Relaxed structures: Cmcm Y3Ge4(001) on C2/c Nb2O5(100)

4 cells of Y3Ge4(001) on 3 of Nb2O5(100), with [1-10] along [001]; the film is strained by −2.5% and −4.0% in the plane and +2.6% along its normal. The learned potential PET-MAD placed the film on the substrate, for up to three pairs of terminations. DFT then relaxed up to 6 Å on each side of the interface, with the rest of the substrate held and the rest of the film rigid, and the same atoms of each slab alone.

The strained slab of Cmcm Y3Ge4(001) alone (32 Ge and 24 Y atoms), relaxed in r2SCAN+rVV10:
56
Lattice="0 5.5447 0 -14.6041 0 0 0 0 25.92" pbc="T T F"
Ge -0.067 1.04 6.64
Y -6.319 1.087 6.585
Ge -3.718 2.426 6.64
Y -9.97 2.473 6.585
Ge -7.369 3.813 6.64
Y -13.621 3.858 6.585
Ge -11.02 5.199 6.64
Y -2.668 5.245 6.585
Ge -4.274 0.976 8.65
Y -12.569 1.084 8.738
Ge -7.925 2.362 8.65
Y -1.616 2.47 8.738
Ge -11.576 3.748 8.65
Y -5.267 3.857 8.739
Ge -0.623 5.134 8.65
Y -8.918 5.243 8.739
Ge -0.035 1.126 10.776
Ge -3.686 2.512 10.776
Ge -7.337 3.898 10.777
Ge -10.988 5.285 10.777
Y -6.288 1.158 10.97
Y -9.939 2.544 10.97
Y -13.59 3.93 10.97
Y -2.637 5.316 10.97
Ge -8.754 0.153 12.337
Ge -12.405 1.54 12.337
Ge -1.452 2.926 12.337
Ge -5.103 4.312 12.337
Y -0.247 0.565 13.722
Y -3.898 1.951 13.722
Y -7.549 3.337 13.722
Y -11.2 4.724 13.722
Ge -6.499 0.594 13.931
Ge -10.15 1.98 13.931
Ge -13.801 3.366 13.931
Ge -2.848 4.753 13.931
Y -8.59 0.589 15.94
Y -12.241 1.975 15.94
Y -1.288 3.361 15.94
Y -4.939 4.747 15.94
Ge -2.271 0.738 16.006
Ge -5.922 2.124 16.006
Ge -9.573 3.511 16.006
Ge -13.224 4.897 16.006
Ge -6.494 0.614 17.98
Ge -10.145 2 17.98
Ge -13.796 3.386 17.98
Ge -2.843 4.772 17.98
Y -0.225 0.632 18.243
Y -3.876 2.018 18.243
Y -7.527 3.404 18.243
Y -11.178 4.791 18.243
Ge -8.567 0.651 19.36
Ge -12.218 2.037 19.36
Ge -1.265 3.423 19.36
Ge -4.916 4.809 19.36

The interface (32 Ge, 36 Nb, 90 O and 24 Y atoms), relaxed in r2SCAN+rVV10:
182
Lattice="0 5.5447 0 -14.6041 0 0 0 0 46.08" pbc="T T F"
O -9.876 2.349 7
O -5.008 2.349 7
O -0.14 2.349 7
O -14.463 5.122 7.003
O -9.595 5.122 7.003
O -4.726 5.122 7.003
Nb -10.822 0.767 7.801
Nb -5.954 0.767 7.801
Nb -1.086 0.767 7.801
O -12.273 2.125 7.785
O -7.405 2.125 7.785
O -2.537 2.125 7.785
Nb -13.527 3.539 7.8
Nb -8.659 3.539 7.8
Nb -3.791 3.539 7.8
O -12.067 4.896 7.783
O -7.199 4.896 7.783
O -2.331 4.896 7.783
O -10.251 0.87 9.592
O -5.383 0.87 9.592
O -0.515 0.87 9.592
O -14.091 3.641 9.593
O -9.223 3.641 9.593
O -4.355 3.641 9.593
O -12.452 0.005 10.929
O -7.584 0.005 10.929
O -2.716 0.005 10.929
O -11.89 2.777 10.928
O -7.022 2.777 10.928
O -2.154 2.777 10.928
Nb -10.919 1.32 11.33
Nb -6.051 1.32 11.33
Nb -1.183 1.32 11.33
Nb -13.42 4.093 11.33
Nb -8.552 4.093 11.33
Nb -3.684 4.093 11.33
O -14.252 2.2 12.135
O -9.384 2.2 12.135
O -4.516 2.2 12.135
O -10.088 4.972 12.135
O -5.22 4.972 12.135
O -0.352 4.972 12.135
O -11.818 1.142 13.227
O -6.95 1.142 13.227
O -2.082 1.142 13.227
O -12.522 3.915 13.227
O -7.654 3.915 13.227
O -2.786 3.915 13.227
Nb -13.345 2.033 14.043
Nb -8.477 2.033 14.043
Nb -3.609 2.033 14.043
Nb -10.995 4.805 14.043
Nb -6.127 4.805 14.043
Nb -1.259 4.805 14.043
O -14.328 0.571 14.425
O -9.46 0.571 14.425
O -4.592 0.571 14.425
O -10.012 3.344 14.425
O -5.144 3.344 14.425
O -0.276 3.344 14.425
O -12.656 2.5 15.764
O -7.788 2.5 15.764
O -2.92 2.5 15.764
O -11.684 5.272 15.764
O -6.816 5.272 15.764
O -1.948 5.272 15.764
O -10.012 1.657 17.104
O -5.144 1.657 17.104
O -0.276 1.657 17.104
O -14.328 4.429 17.104
O -9.46 4.429 17.104
O -4.592 4.429 17.104
Nb -10.995 0.195 17.486
Nb -6.127 0.195 17.486
Nb -1.259 0.195 17.486
Nb -13.345 2.967 17.486
Nb -8.477 2.967 17.486
Nb -3.609 2.967 17.486
O -12.522 1.086 18.301
O -7.654 1.086 18.301
O -2.786 1.086 18.301
O -11.818 3.858 18.301
O -6.95 3.858 18.301
O -2.082 3.858 18.301
O -10.099 0.038 19.426
O -5.229 0.03 19.402
O -0.347 0.022 19.391
O -14.259 2.825 19.382
O -9.386 2.813 19.408
O -4.517 2.774 19.4
Nb -13.409 0.919 20.109
Nb -6.065 3.695 20.131
Nb -3.688 0.929 20.229
Nb -10.911 3.71 20.234
Nb -1.173 3.712 20.25
Nb -8.569 0.949 20.254
O -11.907 2.241 20.604
O -7.036 2.24 20.622
O -2.165 2.255 20.622
O -12.459 5.012 20.63
O -7.598 5.009 20.63
O -2.682 5.006 20.569
O -14.191 1.531 21.787
O -5.316 4.117 21.848
O -4.247 1.198 22.034
O -9.229 1.388 22.021
O -0.567 4.252 22.044
O -10.319 3.978 22.063
O -11.871 0.434 23.331
O -7.084 0.478 23.347
Nb -13.454 1.566 23.472
O -2.667 3.151 23.473
Nb -6.088 4.411 23.507
Nb -8.597 1.562 23.815
Nb -3.801 1.663 23.837
Nb -1.181 4.274 23.843
Nb -10.923 4.439 23.789
O -7.651 3.327 23.971
O -5.226 2.719 24.226
O -12.351 3.08 24.163
O -14.257 0.124 24.341
O -2.239 0.311 24.359
O -0.297 2.585 24.397
O -9.387 5.358 24.48
O -4.806 5.395 24.52
O -9.95 2.649 24.88
Y -0.961 1.14 26.096
Y -8.483 3.813 26.206
Y -11.758 2.523 26.388
Ge -7.354 1.046 26.472
Ge -3.542 2.417 26.683
Ge -0.162 3.991 26.742
Y -4.638 5.211 26.664
Ge -11.153 5.294 26.676
Ge -5.854 2.618 27.742
Ge -13.293 0.146 28.019
Ge -9.478 1.365 27.986
Ge -2.259 4.196 28.19
Y -7.078 0.342 29.415
Y -14.343 3.062 29.43
Y -10.684 4.497 29.431
Y -3.399 1.698 29.479
Ge -11.717 1.803 29.645
Ge -8.071 3.19 29.644
Ge -0.816 0.391 29.679
Ge -4.53 4.523 29.69
Y -13.297 0.318 31.672
Ge -5.011 0.44 31.672
Y -9.646 1.704 31.672
Ge -1.36 1.826 31.672
Y -5.995 3.09 31.672
Ge -12.313 3.212 31.672
Y -2.344 4.476 31.672
Ge -8.662 4.598 31.672
Ge -0.786 0.341 33.721
Ge -11.739 1.727 33.721
Ge -8.088 3.114 33.721
Ge -4.437 4.5 33.721
Y -7.038 0.312 33.93
Y -3.387 1.699 33.93
Y -14.34 3.085 33.93
Y -10.689 4.471 33.93
Ge -9.52 1.369 35.154
Ge -5.869 2.755 35.154
Ge -2.218 4.141 35.154
Ge -13.171 5.527 35.154
Y -0.957 0.787 36.709
Y -11.911 2.173 36.709
Y -8.259 3.559 36.709
Y -4.609 4.945 36.709
Ge -7.215 0.776 36.96
Ge -3.564 2.162 36.96
Ge -14.517 3.549 36.96
Ge -10.866 4.935 36.96
Y -9.278 0.715 39.032
Ge -3.016 0.718 38.995
Ge -13.969 2.104 38.995
Y -5.627 2.102 39.032
Ge -10.318 3.49 38.995
Y -1.976 3.488 39.032
Y -12.929 4.874 39.032
Ge -6.667 4.876 38.995

The strained slab of Cmcm Y3Ge4(001) alone (32 Ge and 24 Y atoms), relaxed in r2SCAN+rVV10:
56
Lattice="0 5.5447 0 -14.6041 0 0 0 0 25.92" pbc="T T F"
Ge -7.143 0.62 6.528
Ge -3.493 2.007 6.527
Ge -14.446 3.393 6.527
Ge -10.795 4.779 6.527
Y -0.913 0.699 7.092
Y -11.866 2.085 7.092
Y -8.215 3.471 7.092
Y -4.564 4.858 7.092
Ge -9.304 0.82 7.803
Ge -5.653 2.207 7.803
Ge -2.002 3.593 7.803
Ge -12.955 4.979 7.803
Y -7.05 0.377 9.754
Y -3.399 1.764 9.754
Y -14.353 3.15 9.754
Y -10.701 4.536 9.754
Ge -0.793 0.414 10.056
Ge -11.746 1.801 10.056
Ge -8.095 3.187 10.056
Ge -4.444 4.573 10.056
Y -13.301 0.379 12.026
Ge -5.014 0.5 12.026
Y -9.65 1.765 12.026
Ge -1.363 1.886 12.026
Y -5.999 3.151 12.026
Ge -12.316 3.273 12.026
Y -2.348 4.537 12.026
Ge -8.665 4.659 12.026
Ge -0.79 0.402 14.075
Ge -11.743 1.788 14.075
Ge -8.092 3.174 14.075
Ge -4.441 4.561 14.075
Y -7.041 0.373 14.285
Y -3.39 1.759 14.285
Y -14.343 3.146 14.285
Y -10.692 4.532 14.285
Ge -13.175 0.043 15.508
Ge -9.524 1.429 15.508
Ge -5.872 2.816 15.508
Ge -2.221 4.202 15.508
Y -0.961 0.848 17.063
Y -11.914 2.234 17.063
Y -8.263 3.62 17.063
Y -4.612 5.006 17.063
Ge -7.218 0.837 17.314
Ge -3.567 2.223 17.314
Ge -14.52 3.609 17.314
Ge -10.869 4.995 17.314
Ge -3.019 0.778 19.349
Ge -13.972 2.164 19.349
Ge -10.321 3.551 19.349
Ge -6.67 4.937 19.349
Y -9.282 0.776 19.387
Y -5.631 2.162 19.387
Y -1.98 3.549 19.387
Y -12.933 4.935 19.387

The interface (32 Ge, 36 Nb, 90 O and 24 Y atoms), relaxed in r2SCAN+rVV10:
182
Lattice="0 5.5447 0 -14.6041 0 0 0 0 46.08" pbc="T T F"
O -9.876 2.349 6.939
O -5.008 2.349 6.939
O -0.14 2.349 6.939
O -14.463 5.122 6.942
O -9.595 5.122 6.942
O -4.726 5.122 6.942
Nb -10.822 0.767 7.74
Nb -5.954 0.767 7.74
Nb -1.086 0.767 7.74
O -12.273 2.125 7.724
O -7.405 2.125 7.724
O -2.537 2.125 7.724
Nb -13.527 3.539 7.739
Nb -8.659 3.539 7.739
Nb -3.791 3.539 7.739
O -12.067 4.896 7.722
O -7.199 4.896 7.722
O -2.331 4.896 7.722
O -10.251 0.87 9.531
O -5.383 0.87 9.531
O -0.515 0.87 9.531
O -14.091 3.641 9.531
O -9.223 3.641 9.531
O -4.355 3.641 9.531
O -12.452 0.005 10.867
O -7.584 0.005 10.867
O -2.716 0.005 10.867
O -11.89 2.777 10.867
O -7.022 2.777 10.867
O -2.154 2.777 10.867
Nb -10.919 1.32 11.269
Nb -6.051 1.32 11.269
Nb -1.183 1.32 11.269
Nb -13.42 4.093 11.269
Nb -8.552 4.093 11.269
Nb -3.684 4.093 11.269
O -14.252 2.2 12.074
O -9.384 2.2 12.074
O -4.516 2.2 12.074
O -10.088 4.972 12.074
O -5.22 4.972 12.074
O -0.352 4.972 12.074
O -11.818 1.142 13.166
O -6.95 1.142 13.166
O -2.082 1.142 13.166
O -12.522 3.915 13.166
O -7.654 3.915 13.166
O -2.786 3.915 13.166
Nb -13.345 2.033 13.981
Nb -8.477 2.033 13.981
Nb -3.609 2.033 13.981
Nb -10.995 4.805 13.981
Nb -6.127 4.805 13.981
Nb -1.259 4.805 13.981
O -14.328 0.571 14.364
O -9.46 0.571 14.364
O -4.592 0.571 14.364
O -10.012 3.344 14.364
O -5.144 3.344 14.364
O -0.276 3.344 14.364
O -12.656 2.5 15.703
O -7.788 2.5 15.703
O -2.92 2.5 15.703
O -11.684 5.272 15.703
O -6.816 5.272 15.703
O -1.948 5.272 15.703
O -10.012 1.657 17.043
O -5.144 1.657 17.043
O -0.276 1.657 17.043
O -14.328 4.429 17.043
O -9.46 4.429 17.043
O -4.592 4.429 17.043
Nb -10.995 0.195 17.425
Nb -6.127 0.195 17.425
Nb -1.259 0.195 17.425
Nb -13.345 2.967 17.425
Nb -8.477 2.967 17.425
Nb -3.609 2.967 17.425
O -12.522 1.086 18.24
O -7.654 1.086 18.24
O -2.786 1.086 18.24
O -11.818 3.858 18.24
O -6.95 3.858 18.24
O -2.082 3.858 18.24
O -10.087 0.04 19.349
O -5.205 0.022 19.332
O -0.341 0.04 19.326
O -14.246 2.778 19.316
O -9.394 2.8 19.35
O -4.508 2.81 19.356
Nb -3.679 0.912 20.129
Nb -10.927 3.715 20.107
Nb -1.192 3.676 20.055
Nb -13.431 0.939 20.188
Nb -8.556 0.953 20.179
Nb -6.041 3.721 20.179
O -2.135 2.214 20.536
O -11.928 2.264 20.549
O -7.58 5.024 20.525
O -7.042 2.257 20.564
O -12.409 5.04 20.558
O -2.687 4.993 20.565
O -0.29 4.115 21.713
O -4.413 1.346 21.843
O -10.238 4.054 21.92
O -14.077 1.283 21.992
O -9.163 1.313 22.014
O -5.497 4.225 21.956
O -2.146 0.375 23.272
O -2.567 3.11 23.279
Nb -1.17 4.358 23.319
Nb -3.724 1.594 23.583
O -7.563 3.246 23.568
Nb -10.918 4.247 23.619
O -12.043 0.191 23.65
O -12.33 2.956 23.714
Nb -13.552 1.478 23.807
Nb -8.581 1.664 23.758
Nb -6.026 4.399 23.787
O -7.06 0.509 24.002
O -4.997 2.781 24.231
O -0.246 2.78 24.442
O -14.512 5.302 24.491
O -9.562 5.363 24.493
O -4.416 5.529 24.574
O -9.973 2.682 24.737
Ge -2.439 2.493 26.262
Y -14.347 4.014 26.292
Ge -9.364 0.04 26.352
Ge -6.204 3.983 26.59
Y -3.624 5.341 26.609
Ge -13.227 1.387 26.708
Y -10.605 2.53 26.987
Ge -11.71 5.151 27.402
Ge -0.944 0.877 27.506
Y -7.041 1.171 27.593
Ge -4.492 2.501 27.675
Ge -8.236 3.945 27.799
Y -13.286 1.215 29.628
Y -2.321 2.629 29.62
Ge -4.953 1.097 29.709
Ge -8.698 2.398 29.722
Ge -12.304 3.902 29.657
Y -5.994 4.013 29.727
Ge -1.322 5.313 29.706
Y -9.72 5.36 29.784
Ge -0.778 1.25 31.74
Ge -4.429 2.636 31.74
Ge -8.08 4.022 31.74
Ge -11.731 5.408 31.74
Y -7.029 1.278 31.949
Y -10.68 2.665 31.949
Y -14.331 4.051 31.949
Y -3.378 5.437 31.949
Ge -9.479 0.307 33.334
Ge -13.13 1.693 33.334
Ge -2.176 3.079 33.334
Ge -5.828 4.465 33.334
Y -0.973 0.732 34.722
Y -4.624 2.118 34.722
Y -8.275 3.504 34.722
Y -11.926 4.89 34.722
Ge -7.224 0.758 34.899
Ge -10.875 2.144 34.899
Ge -14.526 3.53 34.899
Ge -3.573 4.916 34.899
Y -9.303 0.779 36.958
Ge -3.001 0.887 37.006
Y -12.954 2.165 36.958
Ge -6.652 2.274 37.006
Y -2.001 3.551 36.958
Ge -10.303 3.66 37.006
Y -5.652 4.938 36.958
Ge -13.954 5.046 37.006
Y -0.97 0.733 39.099
Ge -7.212 0.805 39.051
Y -4.621 2.119 39.099
Ge -10.863 2.192 39.051
Y -8.272 3.505 39.099
Ge -14.514 3.578 39.051
Y -11.923 4.891 39.099
Ge -3.561 4.964 39.051

The strained slab of Cmcm Y3Ge4(001) alone (32 Ge and 24 Y atoms), relaxed in r2SCAN+rVV10:
56
Lattice="0 5.5447 0 -14.6041 0 0 0 0 25.92" pbc="T T F"
Ge -13.389 1.163 6.574
Ge -2.436 2.55 6.575
Ge -6.087 3.936 6.574
Ge -9.739 5.32 6.574
Y -7.139 1.133 7.693
Y -10.79 2.519 7.693
Y -14.441 3.905 7.693
Y -3.489 5.291 7.693
Ge -0.881 1.131 7.908
Ge -4.532 2.517 7.908
Ge -8.183 3.903 7.909
Ge -11.834 5.29 7.91
Ge -5.074 1.048 9.923
Ge -8.725 2.434 9.923
Ge -12.376 3.82 9.923
Ge -1.423 5.206 9.923
Y -13.377 1.182 9.993
Y -2.424 2.568 9.993
Y -6.075 3.954 9.993
Y -9.726 5.34 9.993
Ge -0.866 1.157 11.995
Ge -4.517 2.543 11.995
Ge -8.168 3.929 11.995
Ge -11.819 5.315 11.995
Y -7.117 1.186 12.205
Y -10.768 2.572 12.205
Y -14.419 3.958 12.205
Y -3.466 5.344 12.205
Ge -9.566 0.214 13.59
Ge -13.217 1.6 13.59
Ge -2.264 2.986 13.59
Ge -5.915 4.372 13.59
Y -1.061 0.639 14.977
Y -4.712 2.025 14.977
Y -8.363 3.411 14.977
Y -12.014 4.797 14.977
Ge -7.312 0.665 15.155
Ge -10.963 2.051 15.155
Ge -0.01 3.437 15.155
Ge -3.661 4.823 15.155
Y -9.391 0.686 17.213
Y -13.042 2.072 17.213
Y -2.089 3.458 17.213
Y -5.74 4.845 17.213
Ge -3.089 0.795 17.262
Ge -6.74 2.181 17.262
Ge -10.391 3.567 17.262
Ge -14.042 4.953 17.262
Ge -7.3 0.713 19.306
Ge -10.951 2.099 19.306
Ge -14.602 3.485 19.306
Ge -3.649 4.871 19.306
Y -1.058 0.64 19.354
Y -4.709 2.026 19.354
Y -8.36 3.412 19.354
Y -12.011 4.798 19.354
